Relaxed structures from a DFT study of an adlayer of NiCp on Ni/Si-terminated NiSi(111)

They can include metastable forms and reference structures, such as a clean host or a free molecule. Learned potentials proposed many of the starting structures, and made any amorphous part.

A slab (C15H15Ni59Si64), relaxed in rev-vdW-DF2 with the first 68 atoms held:
153
Lattice="12.7812 0 0 -2.3901 12.0786 0 0 0 27.5" pbc="T T F"
Si 12.391 1.375 6
Si 5.402 4.395 6
Si 11.195 7.415 6
Si 4.207 10.434 6
Ni 7.761 0.351 6.214
Ni 0.773 3.371 6.214
Ni 6.566 6.391 6.214
Ni -0.422 9.41 6.214
Si 2.795 2.331 6.349
Si 8.588 5.351 6.349
Si 1.6 8.37 6.349
Si 7.393 11.39 6.349
Si 8.068 2.721 6.425
Si 1.08 5.741 6.425
Si 6.873 8.76 6.425
Si -0.115 11.78 6.425
Ni 10.09 1.681 6.56
Ni 3.102 4.701 6.56
Ni 8.895 7.721 6.56
Ni 1.907 10.74 6.56
Si 5.46 0.657 6.774
Si 11.253 3.677 6.774
Si 4.265 6.697 6.774
Si 10.058 9.716 6.774
Ni 4.741 2.824 7.511
Ni 10.534 5.844 7.511
Ni 3.546 8.863 7.511
Ni 9.339 11.883 7.511
Ni 1.213 1.257 7.78
Ni 7.007 4.277 7.78
Ni 0.018 7.296 7.78
Ni 5.811 10.316 7.78
Si 7.483 0.404 8.517
Si 0.494 3.424 8.517
Si 6.288 6.443 8.517
Si -0.701 9.463 8.517
Ni 8.646 2.4 8.731
Ni 1.658 5.42 8.731
Ni 7.451 8.439 8.731
Ni 0.463 11.459 8.731
Si 10.668 1.36 8.866
Si 3.16 1.75 8.942
Si 3.68 4.379 8.866
Si 8.953 4.77 8.942
Si 9.473 7.399 8.866
Si 1.965 7.789 8.942
Si 2.485 10.419 8.866
Si 7.758 10.809 8.942
Ni 5.182 0.71 9.077
Ni 10.975 3.73 9.077
Ni 3.987 6.749 9.077
Ni 9.78 9.769 9.077
Si 6.345 2.706 9.291
Si -0.643 5.725 9.291
Si 5.15 8.745 9.291
Si -1.838 11.765 9.291
Ni -0.167 1.853 10.028
Ni 5.627 4.873 10.028
Ni -1.362 7.892 10.028
Ni 4.432 10.912 10.028
Ni 9.087 0.286 10.296
Ni 2.099 3.305 10.296
Ni 7.892 6.325 10.296
Ni 0.903 9.345 10.296
Si 8.368 2.453 11.033
Si 1.38 5.472 11.033
Si 7.173 8.492 11.033
Si 0.185 11.512 11.033
Ni 9.519 4.433 11.21
Ni 3.72 1.423 11.281
Ni 2.539 7.466 11.263
Ni 8.322 10.492 11.272
Si 5.729 0.358 11.417
Si 11.526 3.373 11.414
Si 4.54 6.402 11.415
Si 10.322 9.424 11.407
Si 11.013 0.77 11.532
Si 4.046 3.765 11.479
Si 9.832 6.79 11.472
Si 2.854 9.799 11.491
Ni 6.059 2.732 11.563
Ni -0.928 5.759 11.58
Ni 4.873 8.779 11.575
Ni -2.13 11.803 11.569
Si 1.417 1.736 11.779
Si 7.242 4.75 11.783
Si 0.247 7.758 11.788
Si 6.031 10.8 11.778
Ni 0.682 3.913 12.519
Ni -0.521 9.946 12.546
Ni 7.672 0.917 12.569
Ni 6.468 6.948 12.575
Ni 2.921 5.299 12.791
Ni 8.716 8.338 12.792
Ni 1.723 11.321 12.804
Ni 9.951 2.354 12.893
Si 9.205 4.437 13.614
Si 3.423 1.342 13.706
Ni 4.544 3.469 13.738
Ni 10.309 6.527 13.72
Si 2.22 7.372 13.691
Si 8.026 10.439 13.687
Ni 11.548 0.474 13.776
Ni 3.341 9.506 13.759
Si 6.616 2.496 13.881
Si 5.425 8.536 13.896
Si -1.548 11.539 13.877
Ni 1.091 1.695 13.982
Si 11.916 2.88 14.048
Ni 6.86 4.736 13.974
Si -0.546 5.379 13.967
Si 4.857 5.827 13.978
Ni -0.131 7.655 13.989
Si 10.673 8.845 13.976
Ni 5.682 10.774 13.98
Si 3.666 11.859 13.976
Si 2.282 3.6 14.227
Si 9.276 0.599 14.279
Si 8.097 6.621 14.295
Si 1.062 9.592 14.265
Ni 5.143 1.414 15.302
Ni 3.938 7.46 15.304
Ni 9.748 10.48 15.295
H 3.028 5.239 16.84
H 2.796 1.822 16.938
H 1.495 7.455 16.853
H 8.745 8.338 16.895
H 7.339 10.659 16.871
H 1.545 11.446 16.879
C 4.46 0.316 16.98
C 5.882 0.496 17.049
C 3.861 1.608 17.012
C 3.388 6.26 16.955
C 2.577 7.428 16.962
C 9.154 9.343 16.98
C 8.417 10.56 16.97
H 4.243 11.787 17.044
H 11.478 0.627 17.087
C 4.903 2.582 17.127
H 5.63 6.027 17.102
C 4.757 6.676 17.085
C 3.435 8.565 17.112
H -1.409 8.971 17.099
H 3.111 9.601 17.145
C 10.546 9.679 17.076
C 9.344 11.649 17.081
C 6.149 1.898 17.153
H 7.134 2.355 17.22
H 4.768 3.659 17.163
C 4.776 8.1 17.201
C -2.126 11.103 17.158
H -1.201 11.669 17.237
H 5.666 8.717 17.307

A slab (C20H20Ni60Si64), relaxed in rev-vdW-DF2 with the first 68 atoms held:
164
Lattice="12.7812 0 0 -2.3901 12.0786 0 0 0 27.5" pbc="T T F"
Si 12.391 1.375 6
Si 5.402 4.395 6
Si 11.195 7.415 6
Si 4.207 10.434 6
Ni 7.761 0.351 6.214
Ni 0.773 3.371 6.214
Ni 6.566 6.391 6.214
Ni -0.422 9.41 6.214
Si 2.795 2.331 6.349
Si 8.588 5.351 6.349
Si 1.6 8.37 6.349
Si 7.393 11.39 6.349
Si 8.068 2.721 6.425
Si 1.08 5.741 6.425
Si 6.873 8.76 6.425
Si -0.115 11.78 6.425
Ni 10.09 1.681 6.56
Ni 3.102 4.701 6.56
Ni 8.895 7.721 6.56
Ni 1.907 10.74 6.56
Si 5.46 0.657 6.774
Si 11.253 3.677 6.774
Si 4.265 6.697 6.774
Si 10.058 9.716 6.774
Ni 4.741 2.824 7.511
Ni 10.534 5.844 7.511
Ni 3.546 8.863 7.511
Ni 9.339 11.883 7.511
Ni 1.213 1.257 7.78
Ni 7.007 4.277 7.78
Ni 0.018 7.296 7.78
Ni 5.811 10.316 7.78
Si 7.483 0.404 8.517
Si 0.494 3.424 8.517
Si 6.288 6.443 8.517
Si -0.701 9.463 8.517
Ni 8.646 2.4 8.731
Ni 1.658 5.42 8.731
Ni 7.451 8.439 8.731
Ni 0.463 11.459 8.731
Si 10.668 1.36 8.866
Si 3.16 1.75 8.942
Si 3.68 4.379 8.866
Si 8.953 4.77 8.942
Si 9.473 7.399 8.866
Si 1.965 7.789 8.942
Si 2.485 10.419 8.866
Si 7.758 10.809 8.942
Ni 5.182 0.71 9.077
Ni 10.975 3.73 9.077
Ni 3.987 6.749 9.077
Ni 9.78 9.769 9.077
Si 6.345 2.706 9.291
Si -0.643 5.725 9.291
Si 5.15 8.745 9.291
Si -1.838 11.765 9.291
Ni -0.167 1.853 10.028
Ni 5.627 4.873 10.028
Ni -1.362 7.892 10.028
Ni 4.432 10.912 10.028
Ni 9.087 0.286 10.296
Ni 2.099 3.305 10.296
Ni 7.892 6.325 10.296
Ni 0.903 9.345 10.296
Si 8.368 2.453 11.033
Si 1.38 5.472 11.033
Si 7.173 8.492 11.033
Si 0.185 11.512 11.033
Ni 3.727 1.426 11.266
Ni 9.519 4.446 11.267
Ni 2.531 7.465 11.265
Ni 8.325 10.485 11.265
Si 5.728 0.361 11.411
Si 11.521 3.381 11.41
Si 4.533 6.4 11.411
Si 10.327 9.42 11.411
Si 11.032 0.747 11.495
Si 4.044 3.767 11.495
Si 9.837 6.786 11.495
Si 2.849 9.806 11.495
Ni 6.063 2.739 11.571
Ni -0.925 5.759 11.572
Ni 4.868 8.779 11.572
Ni -2.12 11.798 11.572
Si 1.435 1.735 11.779
Si 7.227 4.755 11.78
Si 0.239 7.774 11.78
Si 6.033 10.794 11.779
Ni 7.663 0.906 12.56
Ni 0.675 3.926 12.56
Ni 6.467 6.946 12.56
Ni -0.52 9.965 12.559
Ni 9.912 2.288 12.806
Ni 2.925 5.308 12.805
Ni 8.719 8.328 12.805
Ni 1.73 11.347 12.805
Si 3.425 1.371 13.689
Si 9.216 4.391 13.689
Si 2.227 7.412 13.684
Si 8.021 10.43 13.685
Ni 11.54 0.465 13.757
Ni 4.553 3.486 13.757
Ni 10.345 6.505 13.758
Ni 3.356 9.525 13.758
Si 6.63 2.496 13.891
Si -0.36 5.514 13.891
Si 5.43 8.532 13.895
Si -1.555 11.553 13.894
Ni 1.089 1.712 13.981
Si 11.86 2.812 13.977
Ni 6.881 4.734 13.983
Si 4.872 5.833 13.982
Ni -0.108 7.752 13.982
Si 10.665 8.853 13.983
Ni 5.685 10.771 13.981
Si 3.676 11.872 13.98
Si 9.268 0.599 14.284
Si 2.281 3.619 14.282
Si 8.074 6.642 14.282
Si 1.085 9.66 14.284
Ni 5.141 1.426 15.303
Ni 10.932 4.44 15.303
Ni 3.938 7.461 15.304
Ni 9.735 10.484 15.304
H 9.679 2.393 16.845
H 2.937 5.278 16.836
H 7.294 10.489 16.84
H 2.763 1.768 16.907
H 8.576 4.863 16.922
H 1.503 7.573 16.85
H 8.839 8.268 16.852
H 1.576 11.424 16.861
C 4.465 0.307 16.974
C 3.831 1.581 16.999
H -0.403 2.693 17.041
C 10.216 3.333 16.966
C 11.639 3.491 17.049
C 9.636 4.633 17.007
C 3.337 6.284 16.96
C 2.582 7.489 16.966
C 9.19 9.293 16.966
C 8.375 10.458 16.96
C 5.881 0.526 17.062
H 11.29 0.557 17.132
C 4.844 2.585 17.132
C 10.691 5.591 17.146
H 5.565 5.95 17.102
C 4.723 6.638 17.085
C 3.49 8.586 17.121
H -1.35 9.071 17.117
C 10.557 9.717 17.095
C 9.228 11.601 17.108
H 4.263 11.838 17.063
C 6.106 1.935 17.178
H 4.677 3.657 17.169
C -0.856 4.888 17.178
H 10.568 6.669 17.194
C 4.808 8.06 17.205
H 3.215 9.636 17.154
C 10.569 11.142 17.203
H 7.076 2.419 17.263
H 0.134 5.328 17.266
H 5.724 8.634 17.314
H -1.325 11.764 17.304

A slab (C20H20Ni60Si64), relaxed in rev-vdW-DF2 with the first 68 atoms held:
164
Lattice="12.7812 0 0 -2.3901 12.0786 0 0 0 27.5" pbc="T T F"
Si 12.391 1.375 6
Si 5.402 4.395 6
Si 11.195 7.415 6
Si 4.207 10.434 6
Ni 7.761 0.351 6.214
Ni 0.773 3.371 6.214
Ni 6.566 6.391 6.214
Ni -0.422 9.41 6.214
Si 2.795 2.331 6.349
Si 8.588 5.351 6.349
Si 1.6 8.37 6.349
Si 7.393 11.39 6.349
Si 8.068 2.721 6.425
Si 1.08 5.741 6.425
Si 6.873 8.76 6.425
Si -0.115 11.78 6.425
Ni 10.09 1.681 6.56
Ni 3.102 4.701 6.56
Ni 8.895 7.721 6.56
Ni 1.907 10.74 6.56
Si 5.46 0.657 6.774
Si 11.253 3.677 6.774
Si 4.265 6.697 6.774
Si 10.058 9.716 6.774
Ni 4.741 2.824 7.511
Ni 10.534 5.844 7.511
Ni 3.546 8.863 7.511
Ni 9.339 11.883 7.511
Ni 1.213 1.257 7.78
Ni 7.007 4.277 7.78
Ni 0.018 7.296 7.78
Ni 5.811 10.316 7.78
Si 7.483 0.404 8.517
Si 0.494 3.424 8.517
Si 6.288 6.443 8.517
Si -0.701 9.463 8.517
Ni 8.646 2.4 8.731
Ni 1.658 5.42 8.731
Ni 7.451 8.439 8.731
Ni 0.463 11.459 8.731
Si 10.668 1.36 8.866
Si 3.16 1.75 8.942
Si 3.68 4.379 8.866
Si 8.953 4.77 8.942
Si 9.473 7.399 8.866
Si 1.965 7.789 8.942
Si 2.485 10.419 8.866
Si 7.758 10.809 8.942
Ni 5.182 0.71 9.077
Ni 10.975 3.73 9.077
Ni 3.987 6.749 9.077
Ni 9.78 9.769 9.077
Si 6.345 2.706 9.291
Si -0.643 5.725 9.291
Si 5.15 8.745 9.291
Si -1.838 11.765 9.291
Ni -0.167 1.853 10.028
Ni 5.627 4.873 10.028
Ni -1.362 7.892 10.028
Ni 4.432 10.912 10.028
Ni 9.087 0.286 10.296
Ni 2.099 3.305 10.296
Ni 7.892 6.325 10.296
Ni 0.903 9.345 10.296
Si 8.368 2.453 11.033
Si 1.38 5.472 11.033
Si 7.173 8.492 11.033
Si 0.185 11.512 11.033
Ni 3.727 1.426 11.264
Ni 9.52 4.445 11.267
Ni 2.53 7.466 11.27
Ni 8.325 10.484 11.265
Si 5.729 0.361 11.411
Si 11.523 3.382 11.409
Si 4.531 6.4 11.409
Si 10.328 9.42 11.411
Si 11.033 0.746 11.492
Si 4.044 3.766 11.495
Si 9.838 6.786 11.494
Si 2.849 9.807 11.493
Ni 6.064 2.739 11.572
Ni -0.924 5.759 11.573
Ni 4.867 8.778 11.568
Ni -2.119 11.797 11.573
Si 1.435 1.734 11.78
Si 7.229 4.753 11.78
Si 0.241 7.774 11.785
Si 6.031 10.794 11.78
Ni 7.664 0.907 12.56
Ni 0.676 3.926 12.561
Ni 6.47 6.943 12.555
Ni -0.518 9.964 12.56
Ni 9.914 2.287 12.804
Ni 2.925 5.307 12.808
Ni 8.719 8.327 12.807
Ni 1.732 11.348 12.806
Si 3.424 1.371 13.685
Si 9.216 4.388 13.689
Si 2.239 7.407 13.703
Si 8.02 10.43 13.684
Ni 11.541 0.461 13.753
Ni 4.552 3.483 13.756
Ni 10.347 6.501 13.755
Ni 3.362 9.523 13.752
Si 6.627 2.494 13.896
Si -0.361 5.511 13.897
Si 5.443 8.54 13.879
Si -1.559 11.549 13.899
Ni 1.089 1.71 13.984
Si 11.862 2.809 13.971
Ni 6.882 4.732 13.983
Si 4.873 5.832 13.973
Ni -0.101 7.749 13.991
Si 10.669 8.85 13.98
Ni 5.688 10.776 13.984
Si 3.679 11.873 13.981
Si 9.271 0.601 14.284
Si 2.281 3.618 14.288
Si 8.076 6.638 14.281
Si 1.092 9.658 14.28
Ni 5.14 1.425 15.305
Ni 10.93 4.434 15.303
Ni 3.974 7.476 15.305
Ni 9.732 10.476 15.306
H 7.357 9.708 16.748
H 2.763 0.722 16.774
H 9.075 2.816 16.78
H 9.512 8.067 16.798
H 2.486 11.116 16.829
C 4.917 0.119 16.944
C 3.803 1.003 16.92
H 11.719 2.202 16.902
C 9.894 3.519 16.927
H 4.83 5.289 16.929
H 2.179 5.885 16.863
C 9.526 9.148 16.927
C 8.391 10.006 16.905
C 11.285 3.196 16.969
H 8.845 5.498 17.029
C 4.39 6.281 16.985
C 2.996 6.594 16.975
H 10.608 0.152 17.116
C 6.104 0.91 17.129
C 4.296 2.337 17.094
H 3.683 3.234 17.103
C 9.776 4.936 17.065
C 5.12 7.51 17.129
C 2.872 8.012 17.086
H 1.935 8.566 17.064
C 10.692 9.964 17.136
C 8.851 11.347 17.101
H 7.124 0.53 17.168
C 5.71 2.275 17.24
C -0.763 4.416 17.159
H 0.319 4.494 17.231
C 11.084 5.484 17.225
H 6.204 7.596 17.169
C 4.18 8.572 17.198
H -1.062 9.607 17.182
H 11.331 6.538 17.324
H 4.42 9.631 17.266
C 10.264 11.317 17.261
H 0.519 0.101 17.404
H 6.379 3.125 17.357

A slab (C20H20Ni60Si64), relaxed in rev-vdW-DF2 with the first 68 atoms held:
164
Lattice="12.7812 0 0 -2.3901 12.0786 0 0 0 27.5" pbc="T T F"
Si 12.391 1.375 6
Si 5.402 4.395 6
Si 11.195 7.415 6
Si 4.207 10.434 6
Ni 7.761 0.351 6.214
Ni 0.773 3.371 6.214
Ni 6.566 6.391 6.214
Ni -0.422 9.41 6.214
Si 2.795 2.331 6.349
Si 8.588 5.351 6.349
Si 1.6 8.37 6.349
Si 7.393 11.39 6.349
Si 8.068 2.721 6.425
Si 1.08 5.741 6.425
Si 6.873 8.76 6.425
Si -0.115 11.78 6.425
Ni 10.09 1.681 6.56
Ni 3.102 4.701 6.56
Ni 8.895 7.721 6.56
Ni 1.907 10.74 6.56
Si 5.46 0.657 6.774
Si 11.253 3.677 6.774
Si 4.265 6.697 6.774
Si 10.058 9.716 6.774
Ni 4.741 2.824 7.511
Ni 10.534 5.844 7.511
Ni 3.546 8.863 7.511
Ni 9.339 11.883 7.511
Ni 1.213 1.257 7.78
Ni 7.007 4.277 7.78
Ni 0.018 7.296 7.78
Ni 5.811 10.316 7.78
Si 7.483 0.404 8.517
Si 0.494 3.424 8.517
Si 6.288 6.443 8.517
Si -0.701 9.463 8.517
Ni 8.646 2.4 8.731
Ni 1.658 5.42 8.731
Ni 7.451 8.439 8.731
Ni 0.463 11.459 8.731
Si 10.668 1.36 8.866
Si 3.16 1.75 8.942
Si 3.68 4.379 8.866
Si 8.953 4.77 8.942
Si 9.473 7.399 8.866
Si 1.965 7.789 8.942
Si 2.485 10.419 8.866
Si 7.758 10.809 8.942
Ni 5.182 0.71 9.077
Ni 10.975 3.73 9.077
Ni 3.987 6.749 9.077
Ni 9.78 9.769 9.077
Si 6.345 2.706 9.291
Si -0.643 5.725 9.291
Si 5.15 8.745 9.291
Si -1.838 11.765 9.291
Ni -0.167 1.853 10.028
Ni 5.627 4.873 10.028
Ni -1.362 7.892 10.028
Ni 4.432 10.912 10.028
Ni 9.087 0.286 10.296
Ni 2.099 3.305 10.296
Ni 7.892 6.325 10.296
Ni 0.903 9.345 10.296
Si 8.368 2.453 11.033
Si 1.38 5.472 11.033
Si 7.173 8.492 11.033
Si 0.185 11.512 11.033
Ni 3.726 1.426 11.266
Ni 9.52 4.445 11.265
Ni 2.531 7.465 11.266
Ni 8.324 10.485 11.267
Si 5.728 0.361 11.411
Si 11.522 3.381 11.411
Si 4.534 6.4 11.411
Si 10.326 9.42 11.411
Si 11.032 0.747 11.495
Si 4.044 3.767 11.495
Si 9.837 6.786 11.495
Si 2.849 9.806 11.495
Ni 6.063 2.739 11.572
Ni -0.925 5.759 11.572
Ni 4.868 8.779 11.572
Ni -2.12 11.798 11.571
Si 1.434 1.735 11.78
Si 7.227 4.755 11.779
Si 0.24 7.774 11.779
Si 6.033 10.794 11.78
Ni 7.663 0.907 12.56
Ni 0.675 3.926 12.56
Ni 6.468 6.946 12.56
Ni -0.52 9.965 12.56
Ni 9.914 2.289 12.805
Ni 2.925 5.309 12.805
Ni 8.718 8.328 12.805
Ni 1.73 11.348 12.806
Si 3.424 1.372 13.688
Si 9.216 4.392 13.684
Si 2.23 7.411 13.687
Si 8.024 10.431 13.69
Ni 11.542 0.467 13.758
Ni 4.552 3.487 13.758
Ni 10.345 6.506 13.757
Ni 3.358 9.526 13.758
Si 6.628 2.495 13.892
Si -0.361 5.514 13.894
Si 5.434 8.535 13.891
Si -1.553 11.555 13.89
Ni 1.088 1.714 13.983
Si 11.86 2.814 13.983
Ni 6.88 4.733 13.982
Si 4.871 5.834 13.982
Ni -0.106 7.751 13.982
Si 10.665 8.852 13.979
Ni 5.687 10.773 13.983
Si 3.678 11.873 13.981
Si 9.27 0.602 14.283
Si 2.281 3.622 14.284
Si 8.073 6.641 14.284
Si 1.086 9.66 14.283
Ni 5.139 1.423 15.304
Ni 10.928 4.444 15.303
Ni 3.944 7.466 15.303
Ni 9.742 10.483 15.303
H 9.964 2.253 16.849
H 8.491 4.523 16.846
H 2.733 1.651 16.885
H 2.86 5.341 16.863
H 1.54 7.702 16.885
H 8.539 8.417 16.858
H 7.377 10.86 16.917
H 1.663 11.368 16.851
C 4.504 0.275 16.969
C 3.808 1.516 16.986
C 10.347 3.266 16.965
C 9.571 4.458 16.964
C 3.31 6.326 16.975
C 2.615 7.567 16.987
C 9.054 9.37 16.973
C 8.442 10.655 17.005
C 5.907 0.561 17.072
C 4.771 2.567 17.128
H -0.201 2.972 17.111
C 11.727 3.646 17.09
C 10.46 5.572 17.112
H 5.522 5.886 17.084
C 4.713 6.614 17.074
H 10.165 6.616 17.138
C 3.577 8.62 17.121
H -1.55 8.784 17.052
C 10.473 9.563 17.056
C 9.473 11.64 17.138
H 4.325 11.911 17.078
H 11.715 0.636 17.178
C 6.063 1.978 17.19
H 4.551 3.63 17.163
C -0.995 5.07 17.201
C 4.869 8.032 17.184
H 3.355 9.682 17.152
C -2.058 10.968 17.176
H 7.008 2.506 17.285
H -0.089 5.662 17.304
H 5.814 8.563 17.273
H -1.078 11.433 17.26

A slab (C20H20Ni60Si64), relaxed in rev-vdW-DF2 with the first 68 atoms held:
164
Lattice="12.7812 0 0 -2.3901 12.0786 0 0 0 27.5" pbc="T T F"
Si 12.391 1.375 6
Si 5.402 4.395 6
Si 11.195 7.415 6
Si 4.207 10.434 6
Ni 7.761 0.351 6.214
Ni 0.773 3.371 6.214
Ni 6.566 6.391 6.214
Ni -0.422 9.41 6.214
Si 2.795 2.331 6.349
Si 8.588 5.351 6.349
Si 1.6 8.37 6.349
Si 7.393 11.39 6.349
Si 8.068 2.721 6.425
Si 1.08 5.741 6.425
Si 6.873 8.76 6.425
Si -0.115 11.78 6.425
Ni 10.09 1.681 6.56
Ni 3.102 4.701 6.56
Ni 8.895 7.721 6.56
Ni 1.907 10.74 6.56
Si 5.46 0.657 6.774
Si 11.253 3.677 6.774
Si 4.265 6.697 6.774
Si 10.058 9.716 6.774
Ni 4.741 2.824 7.511
Ni 10.534 5.844 7.511
Ni 3.546 8.863 7.511
Ni 9.339 11.883 7.511
Ni 1.213 1.257 7.78
Ni 7.007 4.277 7.78
Ni 0.018 7.296 7.78
Ni 5.811 10.316 7.78
Si 7.483 0.404 8.517
Si 0.494 3.424 8.517
Si 6.288 6.443 8.517
Si -0.701 9.463 8.517
Ni 8.646 2.4 8.731
Ni 1.658 5.42 8.731
Ni 7.451 8.439 8.731
Ni 0.463 11.459 8.731
Si 10.668 1.36 8.866
Si 3.16 1.75 8.942
Si 3.68 4.379 8.866
Si 8.953 4.77 8.942
Si 9.473 7.399 8.866
Si 1.965 7.789 8.942
Si 2.485 10.419 8.866
Si 7.758 10.809 8.942
Ni 5.182 0.71 9.077
Ni 10.975 3.73 9.077
Ni 3.987 6.749 9.077
Ni 9.78 9.769 9.077
Si 6.345 2.706 9.291
Si -0.643 5.725 9.291
Si 5.15 8.745 9.291
Si -1.838 11.765 9.291
Ni -0.167 1.853 10.028
Ni 5.627 4.873 10.028
Ni -1.362 7.892 10.028
Ni 4.432 10.912 10.028
Ni 9.087 0.286 10.296
Ni 2.099 3.305 10.296
Ni 7.892 6.325 10.296
Ni 0.903 9.345 10.296
Si 8.368 2.453 11.033
Si 1.38 5.472 11.033
Si 7.173 8.492 11.033
Si 0.185 11.512 11.033
Ni 3.727 1.426 11.266
Ni 9.519 4.446 11.268
Ni 2.531 7.465 11.266
Ni 8.325 10.485 11.265
Si 5.729 0.361 11.411
Si 11.521 3.381 11.411
Si 4.533 6.4 11.411
Si 10.327 9.42 11.412
Si 11.032 0.747 11.495
Si 4.044 3.767 11.495
Si 9.837 6.787 11.495
Si 2.849 9.806 11.495
Ni 6.063 2.739 11.572
Ni -0.925 5.759 11.571
Ni 4.868 8.778 11.572
Ni -2.12 11.798 11.572
Si 1.435 1.735 11.779
Si 7.228 4.755 11.781
Si 0.238 7.775 11.78
Si 6.032 10.794 11.779
Ni 7.663 0.906 12.559
Ni 0.675 3.926 12.56
Ni 6.468 6.946 12.56
Ni -0.521 9.966 12.56
Ni 9.912 2.288 12.806
Ni 2.925 5.308 12.806
Ni 8.719 8.329 12.805
Ni 1.73 11.348 12.805
Si 3.426 1.371 13.689
Si 9.219 4.392 13.691
Si 2.227 7.412 13.685
Si 8.021 10.431 13.684
Ni 11.539 0.467 13.757
Ni 4.554 3.486 13.757
Ni 10.347 6.507 13.758
Ni 3.356 9.526 13.758
Si 6.631 2.496 13.891
Si -0.357 5.517 13.889
Si 5.43 8.533 13.895
Si -1.557 11.553 13.894
Ni 1.089 1.712 13.982
Si 11.86 2.813 13.978
Ni 6.883 4.734 13.984
Si 4.873 5.833 13.982
Ni -0.108 7.755 13.982
Si 10.664 8.855 13.985
Ni 5.685 10.771 13.981
Si 3.676 11.873 13.981
Si 9.267 0.6 14.284
Si 2.282 3.619 14.283
Si 8.075 6.642 14.283
Si 1.085 9.662 14.284
Ni 5.143 1.426 15.304
Ni 10.939 4.445 15.304
Ni 3.937 7.46 15.304
Ni 9.732 10.486 15.305
H 2.856 5.316 16.839
H 7.285 10.479 16.832
H 2.748 1.682 16.895
H 9.684 2.413 16.864
H 8.595 4.889 16.934
H 1.517 7.667 16.866
H 8.845 8.268 16.856
H 1.652 11.386 16.863
C 4.504 0.287 16.975
C 3.821 1.536 16.992
H -0.395 2.7 17.043
C 10.227 3.35 16.977
C 9.654 4.653 17.015
C 3.297 6.304 16.962
C 2.592 7.54 16.976
C 9.188 9.296 16.968
C 8.366 10.456 16.956
C 5.91 0.56 17.07
H 11.264 0.558 17.122
C 4.795 2.578 17.127
C 11.652 3.501 17.05
C 10.714 5.607 17.142
H 5.51 5.879 17.09
C 4.697 6.601 17.078
C 3.546 8.598 17.128
H -1.35 9.09 17.129
C 10.552 9.73 17.101
C 9.21 11.604 17.103
H 4.321 11.903 17.076
C 6.081 1.976 17.183
H 4.587 3.643 17.161
C -0.837 4.898 17.17
H 0.157 5.333 17.249
H 10.598 6.686 17.184
C 4.841 8.019 17.2
H 3.314 9.658 17.164
C 10.554 11.155 17.206
H 7.032 2.497 17.27
H 5.781 8.555 17.305
H -1.346 11.784 17.309
